Relaxed structures: P4/mbm Nb3Si2(100) on Fm-3m Cu(111)

4 cells of Nb3Si2(100) on 17 of Cu(111), with [010] along [2-31]; the film is strained by +1.7% and −1.9% in the plane and +0.3% along its normal. The learned potential PET-MAD placed the film on the substrate, for up to three pairs of terminations. DFT then relaxed up to 6 Å on each side of the interface, with the rest of the substrate held and the rest of the film rigid, and the same atoms of each slab alone.

The interface (102 Cu, 48 Nb and 32 Si atoms), relaxed in r2SCAN+rVV10:
182
Lattice="-1.262 6.5574 0 -13.8817 -2.1858 0 0 0 38.4" pbc="T T F"
Cu -12.619 -1.462 7.08
Cu -10.095 -1.462 7.08
Cu -13.881 0.724 7.08
Cu -11.357 0.724 7.08
Cu -8.833 0.724 7.08
Cu -6.309 0.724 7.08
Cu -3.785 0.724 7.08
Cu -1.261 0.724 7.08
Cu -12.619 2.91 7.08
Cu -10.095 2.91 7.08
Cu -7.571 2.909 7.08
Cu -5.047 2.91 7.08
Cu -2.523 2.909 7.08
Cu -8.833 5.095 7.08
Cu -6.309 5.095 7.08
Cu -3.785 5.095 7.08
Cu -1.261 5.095 7.08
Cu -13.882 -0.734 9.108
Cu -11.358 -0.734 9.108
Cu -8.834 -0.734 9.108
Cu -6.31 -0.734 9.108
Cu -12.62 1.452 9.108
Cu -10.096 1.452 9.108
Cu -7.572 1.452 9.108
Cu -5.048 1.452 9.108
Cu -2.524 1.452 9.108
Cu -13.882 3.638 9.108
Cu -11.358 3.638 9.108
Cu -8.834 3.638 9.108
Cu -6.31 3.638 9.108
Cu -3.786 3.638 9.108
Cu -1.262 3.638 9.108
Cu -5.048 5.824 9.108
Cu -2.524 5.824 9.108
Cu -13.877 -2.184 11.14
Cu -12.615 0.002 11.14
Cu -10.091 0.002 11.14
Cu -7.567 0.002 11.14
Cu -5.043 0.002 11.14
Cu -2.519 0.002 11.14
Cu -13.877 2.188 11.14
Cu -11.353 2.188 11.14
Cu -8.829 2.188 11.14
Cu -6.305 2.188 11.14
Cu -3.781 2.188 11.14
Cu -1.257 2.188 11.14
Cu -12.615 4.374 11.14
Cu -10.091 4.374 11.14
Cu -7.567 4.374 11.14
Cu -5.043 4.374 11.14
Cu -2.519 4.374 11.14
Cu -2.543 2.896 13.128
Cu -1.29 5.083 13.142
Cu -12.587 -1.447 13.191
Cu -10.098 -1.434 13.198
Cu -13.861 0.728 13.179
Cu -6.33 0.731 13.241
Cu -3.812 0.721 13.167
Cu -1.235 0.73 13.186
Cu -8.838 0.762 13.21
Cu -12.616 2.9 13.171
Cu -10.116 2.921 13.178
Cu -7.576 2.907 13.202
Cu -5.067 2.921 13.193
Cu -8.839 5.122 13.197
Cu -6.343 5.112 13.222
Cu -3.803 5.123 13.175
Cu -11.357 0.742 13.255
Cu -13.96 3.575 15.102
Cu -1.303 3.56 15.133
Cu -13.796 -0.732 15.239
Cu -8.853 -0.659 15.217
Cu -2.532 1.418 15.155
Cu -11.414 3.684 15.206
Cu -8.861 3.655 15.167
Cu -3.757 3.656 15.153
Cu -2.493 5.822 15.238
Cu -10.089 1.512 15.316
Cu -5.036 1.46 15.253
Cu -6.362 3.647 15.26
Cu -5.054 5.784 15.255
Cu -11.328 -0.674 15.369
Cu -6.37 -0.701 15.383
Cu -12.667 1.478 15.352
Cu -7.589 1.462 15.389
Cu -13.061 4.153 17.124
Cu -10.025 4.412 17.107
Cu -1.227 0.936 17.165
Cu -2.564 2.906 17.212
Cu -4.976 3.219 17.183
Cu -3.647 0.649 17.262
Cu -14.472 2.156 17.269
Cu -11.379 2.334 17.279
Cu -7.776 3.115 17.319
Cu -3.524 5.238 17.331
Cu -6.309 5.231 17.36
Cu -12.636 -0.037 17.5
Cu -9.1 0.5 17.457
Cu -6.04 0.994 17.463
Cu -7.174 -1.02 18.513
Cu -14.978 4.257 18.606
Cu -10.396 -1.443 18.66
Si -0.607 2.508 18.893
Si -10.962 0.839 18.986
Si -7.607 1.424 19.037
Si -4.108 2.031 19.015
Nb -9.649 3.038 19.447
Nb -13.028 2.456 19.496
Nb -6.217 3.564 19.521
Nb -2.63 4.148 19.548
Nb -2.057 0.908 20.406
Nb -12.459 -0.689 20.497
Nb -9.01 -0.129 20.541
Nb -5.543 0.378 20.454
Si -4.702 5.294 20.607
Si -8.195 4.724 20.715
Si -11.619 4.164 20.757
Si -1.167 5.794 20.769
Nb -4.228 2.809 21.542
Nb -0.753 3.316 21.516
Nb -11.154 1.699 21.553
Nb -7.692 2.259 21.566
Si -10.702 -0.74 22.445
Si -7.205 -0.191 22.429
Si -3.747 0.348 22.38
Si -0.301 0.898 22.41
Nb -6.375 4.692 22.742
Nb -2.917 5.238 22.739
Nb -13.313 3.594 22.766
Nb -9.845 4.146 22.765
Nb -12.696 0.306 23.79
Nb -9.213 0.854 23.794
Nb -5.737 1.401 23.788
Nb -2.284 1.948 23.778
Si -11.326 2.527 24.079
Si -7.85 3.083 24.081
Si -4.389 3.629 24.068
Si -0.927 4.167 24.064
Nb -10.534 -1.568 24.933
Nb -7.063 -1.021 24.933
Nb -3.593 -0.475 24.933
Nb -0.122 0.072 24.933
Si -10.998 0.878 25.79
Si -7.527 1.425 25.79
Si -4.057 1.971 25.79
Si -0.586 2.518 25.79
Nb -13.11 2.571 26.085
Nb -9.639 3.117 26.085
Nb -6.169 3.664 26.085
Nb -2.699 4.21 26.085
Nb -12.475 -0.739 27.093
Nb -9.005 -0.193 27.093
Nb -5.534 0.354 27.093
Nb -2.064 0.9 27.093
Si -11.625 4.147 27.441
Si -8.155 4.694 27.441
Si -4.684 5.24 27.441
Si -1.214 5.787 27.441
Nb -11.165 1.733 28.309
Nb -7.694 2.279 28.309
Nb -4.224 2.825 28.309
Nb -0.754 3.372 28.309
Si -10.707 -0.711 29.054
Si -7.236 -0.165 29.054
Si -3.766 0.382 29.054
Si -0.295 0.928 29.054
Nb -13.321 3.617 29.529
Nb -9.851 4.164 29.529
Nb -6.38 4.71 29.529
Nb -2.91 5.256 29.529
Nb -12.69 0.335 30.32
Nb -9.219 0.881 30.32
Nb -5.749 1.427 30.32
Nb -2.279 1.974 30.32
Si -11.31 2.488 30.973
Si -7.84 3.034 30.973
Si -4.37 3.581 30.973
Si -0.899 4.127 30.973
Nb -10.563 -1.523 31.41
Nb -7.093 -0.977 31.41
Nb -3.623 -0.43 31.41
Nb -0.152 0.116 31.41

The strained slab of P4/mbm Nb3Si2(100) alone (48 Nb and 32 Si atoms), relaxed in r2SCAN+rVV10:
80
Lattice="-1.262 6.5574 0 -13.8817 -2.1858 0 0 0 25.6" pbc="T T F"
Si -11.016 0.859 6.585
Si -7.546 1.405 6.585
Si -4.075 1.952 6.585
Si -0.605 2.498 6.585
Nb -13.081 2.347 7.157
Nb -9.611 2.893 7.157
Nb -6.141 3.44 7.157
Nb -2.67 3.986 7.157
Nb -12.483 -0.709 8.053
Nb -9.012 -0.163 8.052
Nb -5.542 0.384 8.052
Nb -2.072 0.93 8.052
Si -11.639 4.185 8.144
Si -8.168 4.731 8.144
Si -4.698 5.278 8.145
Si -1.227 5.824 8.144
Nb -11.176 1.694 9.159
Nb -7.706 2.24 9.159
Nb -4.236 2.787 9.159
Nb -0.765 3.333 9.159
Si -10.698 -0.786 9.965
Si -7.228 -0.239 9.965
Si -3.757 0.307 9.965
Si -0.287 0.854 9.965
Nb -13.33 3.58 10.327
Nb -9.859 4.126 10.327
Nb -6.389 4.672 10.327
Nb -2.918 5.219 10.327
Nb -12.697 0.27 11.363
Nb -9.227 0.816 11.363
Nb -5.756 1.362 11.363
Nb -2.286 1.909 11.363
Si -11.342 2.516 11.653
Si -7.872 3.063 11.653
Si -4.401 3.609 11.653
Si -0.931 4.156 11.653
Nb -10.547 -1.589 12.507
Nb -7.076 -1.043 12.507
Nb -3.606 -0.496 12.507
Nb -0.135 0.05 12.507
Si -11.011 0.857 13.364
Si -7.54 1.403 13.364
Si -4.07 1.95 13.364
Si -0.599 2.496 13.364
Nb -13.123 2.549 13.659
Nb -9.653 3.096 13.659
Nb -6.182 3.642 13.659
Nb -2.712 4.189 13.659
Nb -12.488 -0.76 14.667
Nb -9.018 -0.214 14.667
Nb -5.547 0.333 14.667
Nb -2.077 0.879 14.667
Si -11.638 4.126 15.015
Si -8.168 4.673 15.015
Si -4.697 5.219 15.015
Si -1.227 5.766 15.015
Nb -11.178 1.711 15.883
Nb -7.708 2.258 15.883
Nb -4.237 2.804 15.883
Nb -0.767 3.351 15.883
Si -10.72 -0.733 16.628
Si -7.249 -0.186 16.628
Si -3.779 0.36 16.628
Si -0.309 0.907 16.628
Nb -13.334 3.596 17.102
Nb -9.864 4.142 17.102
Nb -6.393 4.689 17.102
Nb -2.923 5.235 17.102
Nb -12.703 0.313 17.893
Nb -9.232 0.86 17.893
Nb -5.762 1.406 17.893
Nb -2.292 1.953 17.893
Si -11.324 2.467 18.547
Si -7.853 3.013 18.547
Si -4.383 3.56 18.547
Si -0.912 4.106 18.547
Nb -10.577 -1.544 18.984
Nb -7.106 -0.998 18.984
Nb -3.636 -0.452 18.984
Nb -0.165 0.095 18.984

The interface (102 Cu, 48 Nb and 32 Si atoms), relaxed in r2SCAN+rVV10:
182
Lattice="-1.262 6.5574 0 -13.8817 -2.1858 0 0 0 38.4" pbc="T T F"
Cu -12.619 -1.462 6.973
Cu -10.095 -1.462 6.973
Cu -13.881 0.724 6.973
Cu -11.357 0.724 6.973
Cu -8.833 0.724 6.973
Cu -6.309 0.724 6.973
Cu -3.785 0.724 6.973
Cu -1.261 0.724 6.973
Cu -12.619 2.91 6.973
Cu -10.095 2.91 6.973
Cu -7.571 2.909 6.973
Cu -5.047 2.91 6.973
Cu -2.523 2.909 6.973
Cu -8.833 5.095 6.973
Cu -6.309 5.095 6.973
Cu -3.785 5.095 6.973
Cu -1.261 5.095 6.973
Cu -13.882 -0.734 9
Cu -11.358 -0.734 9
Cu -8.834 -0.734 9
Cu -6.31 -0.734 9
Cu -12.62 1.452 9
Cu -10.096 1.452 9
Cu -7.572 1.452 9
Cu -5.048 1.452 9
Cu -2.524 1.452 9
Cu -13.882 3.638 9
Cu -11.358 3.638 9
Cu -8.834 3.638 9
Cu -6.31 3.638 9
Cu -3.786 3.638 9
Cu -1.262 3.638 9
Cu -5.048 5.824 9
Cu -2.524 5.824 9
Cu -13.877 -2.184 11.033
Cu -12.615 0.002 11.033
Cu -10.091 0.002 11.033
Cu -7.567 0.002 11.033
Cu -5.043 0.002 11.033
Cu -2.519 0.002 11.033
Cu -13.877 2.188 11.033
Cu -11.353 2.188 11.033
Cu -8.829 2.188 11.033
Cu -6.305 2.188 11.033
Cu -3.781 2.188 11.033
Cu -1.257 2.188 11.033
Cu -12.615 4.374 11.033
Cu -10.091 4.374 11.033
Cu -7.567 4.374 11.033
Cu -5.043 4.374 11.033
Cu -2.519 4.374 11.033
Cu -12.695 -1.498 12.982
Cu -10.059 -1.492 12.986
Cu -8.832 0.72 13.046
Cu -11.364 0.773 13.021
Cu -6.316 0.713 13.096
Cu -3.826 0.737 13.081
Cu -1.313 0.726 13.076
Cu -13.898 0.768 13.097
Cu -7.561 2.924 13.141
Cu -5.051 2.93 13.08
Cu -2.518 2.938 13.095
Cu -12.624 2.954 13.145
Cu -8.751 5.069 13.07
Cu -6.282 5.129 13.119
Cu -3.782 5.151 13.081
Cu -10.062 2.947 13.17
Cu -1.287 5.098 13.209
Cu -11.422 -0.846 14.782
Cu -8.751 -0.865 14.945
Cu -13.931 -0.753 14.997
Cu -12.565 1.421 15.111
Cu -10.06 1.427 15.088
Cu -7.62 1.426 15.078
Cu -5.111 1.497 15.123
Cu -2.639 1.482 15.085
Cu -3.777 3.787 15.051
Cu -6.282 3.737 15.157
Cu -5.005 5.864 15.246
Cu -6.289 -0.724 15.281
Cu -13.883 3.608 15.312
Cu -11.334 3.642 15.291
Cu -2.505 5.886 15.343
Cu -1.324 3.602 15.351
Cu -8.777 3.585 15.515
Cu -10.23 -0.389 16.643
Cu -12.547 -0.411 16.872
Cu -6.551 2.277 17.022
Cu -3.942 2.544 16.995
Cu -7.952 0.046 17.085
Cu -1.34 1.419 17.068
Cu -4.854 0.171 17.246
Cu -13.649 1.821 17.192
Cu -11.182 1.944 17.21
Cu -12.591 4.112 17.511
Cu -5.432 4.36 17.547
Cu -10.206 4.321 17.602
Cu -3.526 5.675 17.624
Cu -14.985 3.887 17.651
Cu -7.76 4.726 17.687
Cu -8.762 2.34 18.165
Cu -1.949 3.628 18.213
Nb -13.651 -0.202 19.043
Nb -10.15 0.166 18.989
Nb -6.586 0.785 19.049
Nb -3.191 1.295 18.988
Si -14.052 2.33 19.529
Si -10.707 2.772 19.494
Si -7.044 3.332 19.509
Si -3.853 3.857 19.481
Nb -12.764 4.5 20.24
Nb -9.262 4.992 20.179
Nb -5.815 5.583 20.166
Nb -2.363 6.081 20.19
Nb -12.127 1.186 21.089
Nb -8.632 1.735 21.065
Nb -5.172 2.261 21.125
Nb -1.723 2.856 21.07
Si -13.51 -1.038 21.461
Si -9.978 -0.489 21.457
Si -6.542 0.031 21.48
Si -3.055 0.602 21.459
Nb -14.28 3.063 22.198
Nb -10.783 3.604 22.183
Nb -7.331 4.136 22.187
Nb -3.861 4.693 22.189
Si -13.818 0.64 23.1
Si -10.335 1.183 23.093
Si -6.878 1.723 23.107
Si -3.393 2.274 23.106
Nb -11.702 -1.04 23.436
Nb -8.227 -0.51 23.444
Nb -4.753 0.042 23.437
Nb -1.289 0.588 23.443
Nb -12.325 2.207 24.459
Nb -8.855 2.753 24.459
Nb -5.384 3.3 24.459
Nb -1.914 3.846 24.459
Si -14.438 3.899 24.755
Si -10.968 4.445 24.755
Si -7.497 4.992 24.755
Si -4.027 5.538 24.755
Nb -13.64 -0.213 25.612
Nb -10.169 0.334 25.612
Nb -6.699 0.88 25.612
Nb -3.228 1.427 25.612
Si -14.104 2.233 26.469
Si -10.633 2.78 26.469
Si -7.163 3.326 26.469
Si -3.692 3.873 26.469
Nb -12.748 4.48 26.745
Nb -9.278 5.026 26.745
Nb -5.808 5.573 26.745
Nb -2.337 6.119 26.745
Nb -12.115 1.173 27.783
Nb -8.645 1.72 27.783
Nb -5.175 2.266 27.783
Nb -1.704 2.812 27.783
Si -13.48 -1.024 28.134
Si -10.01 -0.477 28.134
Si -6.54 0.069 28.134
Si -3.069 0.616 28.134
Nb -14.273 3.06 28.947
Nb -10.803 3.606 28.947
Nb -7.333 4.153 28.947
Nb -3.862 4.699 28.947
Si -13.808 0.581 29.938
Si -10.338 1.127 29.938
Si -6.868 1.674 29.938
Si -3.397 2.22 29.938
Nb -11.693 -1.097 30.059
Nb -8.223 -0.551 30.059
Nb -4.752 -0.005 30.059
Nb -1.282 0.542 30.059
Nb -12.361 2.405 30.959
Nb -8.891 2.951 30.959
Nb -5.421 3.498 30.959
Nb -1.95 4.044 30.959
Si -14.428 3.91 31.511
Si -10.957 4.456 31.511
Si -7.487 5.003 31.511
Si -4.017 5.549 31.511

The strained slab of P4/mbm Nb3Si2(100) alone (48 Nb and 32 Si atoms), relaxed in r2SCAN+rVV10:
80
Lattice="-1.262 6.5574 0 -13.8817 -2.1858 0 0 0 25.6" pbc="T T F"
Nb -13.632 -0.281 6.553
Nb -10.162 0.266 6.553
Nb -6.692 0.812 6.553
Nb -3.221 1.359 6.553
Si -14.125 2.239 7.014
Si -10.654 2.786 7.014
Si -7.184 3.332 7.014
Si -3.713 3.879 7.014
Nb -12.762 4.403 7.72
Nb -9.291 4.949 7.72
Nb -5.821 5.496 7.72
Nb -2.351 6.042 7.72
Nb -12.121 1.108 8.472
Nb -8.651 1.654 8.472
Nb -5.18 2.201 8.472
Nb -1.71 2.747 8.472
Si -13.485 -1.088 8.941
Si -10.014 -0.541 8.941
Si -6.544 0.005 8.941
Si -3.074 0.552 8.941
Nb -14.284 3.036 9.695
Nb -10.813 3.583 9.696
Nb -7.343 4.129 9.696
Nb -3.873 4.675 9.695
Si -13.823 0.62 10.569
Si -10.353 1.167 10.569
Si -6.882 1.713 10.569
Si -3.412 2.26 10.569
Nb -11.714 -1.05 10.92
Nb -8.244 -0.504 10.92
Nb -4.773 0.043 10.92
Nb -1.303 0.589 10.92
Nb -12.34 2.204 11.938
Nb -8.869 2.751 11.938
Nb -5.399 3.297 11.938
Nb -1.928 3.844 11.938
Si -14.453 3.896 12.234
Si -10.982 4.443 12.234
Si -7.512 4.989 12.234
Si -4.041 5.536 12.234
Nb -13.654 -0.215 13.091
Nb -10.184 0.331 13.091
Nb -6.713 0.878 13.091
Nb -3.243 1.424 13.091
Si -14.118 2.231 13.948
Si -10.648 2.777 13.948
Si -7.178 3.324 13.948
Si -3.707 3.87 13.948
Nb -12.763 4.478 14.224
Nb -9.292 5.024 14.224
Nb -5.822 5.571 14.224
Nb -2.352 6.117 14.224
Nb -12.13 1.171 15.262
Nb -8.659 1.717 15.262
Nb -5.189 2.264 15.262
Nb -1.719 2.81 15.262
Si -13.495 -1.026 15.613
Si -10.025 -0.48 15.613
Si -6.554 0.067 15.613
Si -3.084 0.613 15.613
Nb -14.288 3.057 16.426
Nb -10.818 3.604 16.426
Nb -7.347 4.15 16.426
Nb -3.877 4.697 16.426
Si -13.823 0.579 17.417
Si -10.353 1.125 17.417
Si -6.882 1.672 17.417
Si -3.412 2.218 17.417
Nb -11.708 -1.1 17.538
Nb -8.237 -0.553 17.538
Nb -4.767 -0.007 17.538
Nb -1.296 0.54 17.538
Nb -12.376 2.402 18.438
Nb -8.906 2.949 18.438
Nb -5.435 3.495 18.438
Nb -1.965 4.042 18.438
Si -14.442 3.907 18.99
Si -10.972 4.454 18.99
Si -7.502 5 18.99
Si -4.031 5.547 18.99

The interface (102 Cu, 48 Nb and 32 Si atoms), relaxed in r2SCAN+rVV10:
182
Lattice="-1.262 6.5574 0 -13.8817 -2.1858 0 0 0 38.4" pbc="T T F"
Cu -12.619 -1.462 7.154
Cu -10.095 -1.462 7.154
Cu -13.881 0.724 7.154
Cu -11.357 0.724 7.154
Cu -8.833 0.724 7.154
Cu -6.309 0.724 7.154
Cu -3.785 0.724 7.154
Cu -1.261 0.724 7.154
Cu -12.619 2.91 7.154
Cu -10.095 2.91 7.154
Cu -7.571 2.909 7.154
Cu -5.047 2.91 7.154
Cu -2.523 2.909 7.154
Cu -8.833 5.095 7.154
Cu -6.309 5.095 7.154
Cu -3.785 5.095 7.154
Cu -1.261 5.095 7.154
Cu -13.882 -0.734 9.181
Cu -11.358 -0.734 9.181
Cu -8.834 -0.734 9.181
Cu -6.31 -0.734 9.181
Cu -12.62 1.452 9.181
Cu -10.096 1.452 9.181
Cu -7.572 1.452 9.181
Cu -5.048 1.452 9.181
Cu -2.524 1.452 9.181
Cu -13.882 3.638 9.181
Cu -11.358 3.638 9.181
Cu -8.834 3.638 9.181
Cu -6.31 3.638 9.181
Cu -3.786 3.638 9.181
Cu -1.262 3.638 9.181
Cu -5.048 5.824 9.181
Cu -2.524 5.824 9.181
Cu -13.877 -2.184 11.214
Cu -12.615 0.002 11.214
Cu -10.091 0.002 11.214
Cu -7.567 0.002 11.214
Cu -5.043 0.002 11.214
Cu -2.519 0.002 11.214
Cu -13.877 2.188 11.214
Cu -11.353 2.188 11.214
Cu -8.829 2.188 11.214
Cu -6.305 2.188 11.214
Cu -3.781 2.188 11.214
Cu -1.257 2.188 11.214
Cu -12.615 4.374 11.214
Cu -10.091 4.374 11.214
Cu -7.567 4.374 11.214
Cu -5.043 4.374 11.214
Cu -2.519 4.374 11.214
Cu -10.12 -1.472 13.213
Cu -3.799 0.737 13.244
Cu -8.794 5.06 13.224
Cu -3.783 5.137 13.242
Cu -12.657 -1.458 13.265
Cu -13.885 0.747 13.309
Cu -11.373 0.747 13.279
Cu -8.842 0.727 13.264
Cu -6.322 0.715 13.253
Cu -1.271 0.752 13.277
Cu -12.627 2.917 13.29
Cu -10.081 2.921 13.287
Cu -7.555 2.893 13.307
Cu -5.037 2.922 13.261
Cu -2.521 2.947 13.267
Cu -6.289 5.094 13.255
Cu -1.267 5.111 13.267
Cu -8.788 -0.853 15.141
Cu -11.398 -0.768 15.223
Cu -6.269 -0.786 15.274
Cu -10.096 1.454 15.339
Cu -5.093 1.465 15.265
Cu -2.585 1.514 15.266
Cu -13.911 3.623 15.346
Cu -11.34 3.605 15.323
Cu -6.276 3.653 15.341
Cu -3.79 3.754 15.285
Cu -5.059 5.857 15.319
Cu -2.519 5.863 15.316
Cu -13.932 -0.693 15.378
Cu -7.58 1.382 15.371
Cu -12.635 1.476 15.41
Cu -8.746 3.586 15.417
Cu -1.278 3.701 15.379
Cu -9.995 -0.25 17.065
Cu -7.595 -0.348 17.217
Cu -3.972 2.392 17.216
Cu -2.571 0.077 17.282
Cu -12.599 4.218 17.32
Cu -12.519 -0.102 17.364
Cu -0.015 0.001 17.427
Cu -5.141 0.107 17.358
Cu -6.386 2.283 17.388
Cu -1.501 2.272 17.367
Cu -10.081 4.065 17.398
Cu -2.622 4.447 17.527
Cu -5.202 4.473 17.505
Cu -8.834 1.922 17.562
Cu -11.363 2.02 17.571
Cu -13.922 2.067 17.691
Cu -7.706 4.148 18.428
Nb -10.552 0.248 19.435
Nb -7.049 0.83 19.432
Nb -3.561 1.343 19.438
Si -13.319 4.493 19.445
Si -9.716 5.103 19.419
Si -6.124 5.612 19.437
Si -2.749 6.124 19.383
Nb -14.019 -0.254 19.484
Nb -12.632 2.055 20.232
Nb -9.248 2.603 20.236
Nb -5.678 3.133 20.22
Nb -2.228 3.685 20.219
Si -12.201 -0.418 21.24
Si -8.728 0.143 21.223
Si -5.259 0.667 21.229
Si -1.791 1.207 21.239
Nb -11.353 4.462 21.521
Nb -7.876 4.992 21.486
Nb -4.41 5.539 21.528
Nb -14.841 3.916 21.561
Nb -14.185 0.612 22.584
Nb -10.712 1.153 22.585
Nb -7.241 1.695 22.58
Nb -3.773 2.238 22.585
Si -12.823 2.822 22.803
Si -9.351 3.371 22.798
Si -5.889 3.906 22.795
Si -2.419 4.446 22.803
Nb -12.035 -1.276 23.702
Nb -8.56 -0.732 23.692
Nb -5.091 -0.19 23.695
Nb -1.623 0.358 23.702
Si -12.5 1.183 24.554
Si -9.029 1.73 24.554
Si -5.559 2.276 24.554
Si -2.088 2.822 24.554
Nb -14.612 2.875 24.849
Nb -11.142 3.421 24.849
Nb -7.671 3.968 24.849
Nb -4.201 4.514 24.849
Nb -13.982 -0.404 25.913
Nb -10.511 0.143 25.913
Nb -7.041 0.689 25.913
Nb -3.57 1.236 25.913
Si -13.13 4.462 26.209
Si -9.66 5.008 26.209
Si -6.189 5.554 26.209
Si -2.719 6.101 26.209
Nb -12.668 2.006 27.048
Nb -9.198 2.553 27.048
Nb -5.727 3.099 27.048
Nb -2.257 3.646 27.048
Si -12.202 -0.461 27.923
Si -8.732 0.086 27.923
Si -5.261 0.632 27.923
Si -1.791 1.179 27.923
Nb -14.817 3.882 28.181
Nb -11.347 4.429 28.181
Nb -7.876 4.975 28.181
Nb -4.406 5.521 28.181
Nb -14.202 0.645 29.204
Nb -10.732 1.191 29.204
Nb -7.261 1.738 29.204
Nb -3.791 2.284 29.204
Si -12.832 2.855 29.531
Si -9.361 3.401 29.531
Si -5.891 3.948 29.531
Si -2.42 4.494 29.531
Nb -12.027 -1.245 30.431
Nb -8.556 -0.698 30.431
Nb -5.086 -0.152 30.431
Nb -1.615 0.395 30.431
Si -12.557 1.237 31.299
Si -9.087 1.783 31.299
Si -5.616 2.33 31.299
Si -2.146 2.876 31.299
Nb -14.627 2.982 31.328
Nb -11.157 3.528 31.328
Nb -7.686 4.075 31.328
Nb -4.216 4.621 31.328

The strained slab of P4/mbm Nb3Si2(100) alone (48 Nb and 32 Si atoms), relaxed in r2SCAN+rVV10:
80
Lattice="-1.262 6.5574 0 -13.8817 -2.1858 0 0 0 25.6" pbc="T T F"
Nb -14.006 -0.27 6.836
Nb -10.536 0.276 6.836
Nb -7.066 0.822 6.836
Nb -3.595 1.369 6.836
Si -13.175 4.491 6.835
Si -9.705 5.038 6.835
Si -6.234 5.584 6.835
Si -2.764 6.131 6.835
Nb -12.658 2.029 7.717
Nb -9.187 2.576 7.717
Nb -5.717 3.122 7.717
Nb -2.246 3.669 7.717
Si -12.204 -0.432 8.607
Si -8.734 0.115 8.607
Si -5.263 0.661 8.607
Si -1.793 1.208 8.607
Nb -14.838 3.923 8.972
Nb -11.368 4.47 8.972
Nb -7.897 5.016 8.972
Nb -4.427 5.562 8.972
Nb -14.191 0.602 9.983
Nb -10.721 1.148 9.983
Nb -7.25 1.695 9.983
Nb -3.78 2.241 9.983
Si -12.834 2.815 10.238
Si -9.364 3.361 10.238
Si -5.893 3.908 10.238
Si -2.423 4.454 10.238
Nb -12.042 -1.279 11.111
Nb -8.571 -0.733 11.111
Nb -5.101 -0.186 11.111
Nb -1.63 0.36 11.111
Si -12.504 1.176 11.974
Si -9.033 1.722 11.974
Si -5.563 2.268 11.974
Si -2.092 2.815 11.974
Nb -14.616 2.867 12.269
Nb -11.146 3.414 12.269
Nb -7.675 3.96 12.269
Nb -4.205 4.507 12.269
Nb -13.985 -0.411 13.333
Nb -10.515 0.135 13.333
Nb -7.045 0.682 13.333
Nb -3.574 1.228 13.333
Si -13.134 4.454 13.629
Si -9.664 5 13.629
Si -6.193 5.547 13.629
Si -2.723 6.093 13.629
Nb -12.672 1.999 14.468
Nb -9.201 2.545 14.468
Nb -5.731 3.092 14.468
Nb -2.261 3.638 14.468
Si -12.206 -0.468 15.343
Si -8.736 0.078 15.343
Si -5.265 0.625 15.343
Si -1.795 1.171 15.343
Nb -14.821 3.875 15.601
Nb -11.351 4.421 15.601
Nb -7.88 4.968 15.601
Nb -4.41 5.514 15.601
Nb -14.206 0.637 16.624
Nb -10.736 1.184 16.624
Nb -7.265 1.73 16.624
Nb -3.795 2.277 16.624
Si -12.835 2.847 16.951
Si -9.365 3.394 16.951
Si -5.895 3.94 16.951
Si -2.424 4.487 16.951
Nb -12.03 -1.252 17.851
Nb -8.56 -0.706 17.851
Nb -5.09 -0.159 17.851
Nb -1.619 0.387 17.851
Si -12.561 1.229 18.719
Si -9.091 1.776 18.719
Si -5.62 2.322 18.719
Si -2.15 2.869 18.719
Nb -14.631 2.974 18.749
Nb -11.161 3.521 18.749
Nb -7.69 4.067 18.749
Nb -4.22 4.614 18.749
